Computed properties of Rb2Li2Cd2Se3S (C2)

This crystal was modelled from RbLiCdS2 (I-4m2; itself a constructed crystal) by replacing 75% of the S by Se in an ordered pattern.

Structure relaxed by r2SCAN in our DFT code. Also run on that structure: the hybrid HSE06 (our DFT code). Relaxed separately: PBEsol (our DFT code) and rMS-RPBEl (VASP).

Computing times, on virtual CPUs of a shared Intel Xeon server
Method | k-points | One run
r2SCAN (our DFT code) | 5×5×5 | 3.8 min on 2 CPUs
PBEsol (our DFT code) | 5×5×5 | 5.4 min on 1 CPU
rMS-RPBEl (VASP) | 5×5×5 | not given
HSE06 (our DFT code) | 3×3×3 | 2.2 min on 2 CPUs
One run is the wall time to compute the 10-atom cell from scratch, at fixed geometry with those k-points, plus any analysis of its bands, orbitals and charges, which differs between methods.

The formation energy's elemental references include the S8 molecule. rMS-RPBEl is a regularised meta-GGA “made simple”, meant for molecules on metals. rMS-RPBEl typically makes a semiconductor's gap 0.8 eV too narrow.

data_Rb2Li2Cd2Se3S
_symmetry_space_group_name_H-M 'C2'
_symmetry_Int_Tables_number 5
_cell_length_a 6.09
_cell_length_b 14.277
_cell_length_c 6.091
_cell_angle_alpha 90
_cell_angle_beta 90.2
_cell_angle_gamma 90
loop_
_atom_site_label
_atom_site_fract_x
_atom_site_fract_y
_atom_site_fract_z
Li1 0.2545 0.2475 0.2459
Se1 0 0.3577 0
Se2 0 0.8569 0.5
Se3 0 0.1403 0.5
S1 0 0.6499 0
Rb1 0 0.0015 0
Rb2 0 0.5009 0.5
Cd1 0.2485 0.7489 0.2482

Property | Method and value
Band gap (eV) | r2SCAN gives 2.16, HSE06 gives 2.57, PBEsol gives 1.58, rMS-RPBEl gives 2.06
Formation energy (eV/atom) | r2SCAN gives −1.228, PBEsol gives −1.040, rMS-RPBEl gives −1.027
Volume per atom (Å³) | r2SCAN gives 26.48, PBEsol gives 25.46, rMS-RPBEl gives 28.47
Mean static permittivity | r2SCAN gives 10.3, PBEsol gives 11.3
Bulk modulus (GPa) | PBEsol gives 25
Harmonic-mean electron mass (m_e) | r2SCAN gives 0.227, PBEsol gives 0.188
Harmonic-mean hole mass (m_e) | r2SCAN gives 0.71, PBEsol gives 0.52

In r2SCAN the gap is direct in this ordered cell; the valence edge is mainly Se p and S p.

At 0 K, r2SCAN finds no imaginary vibration at the zone centre.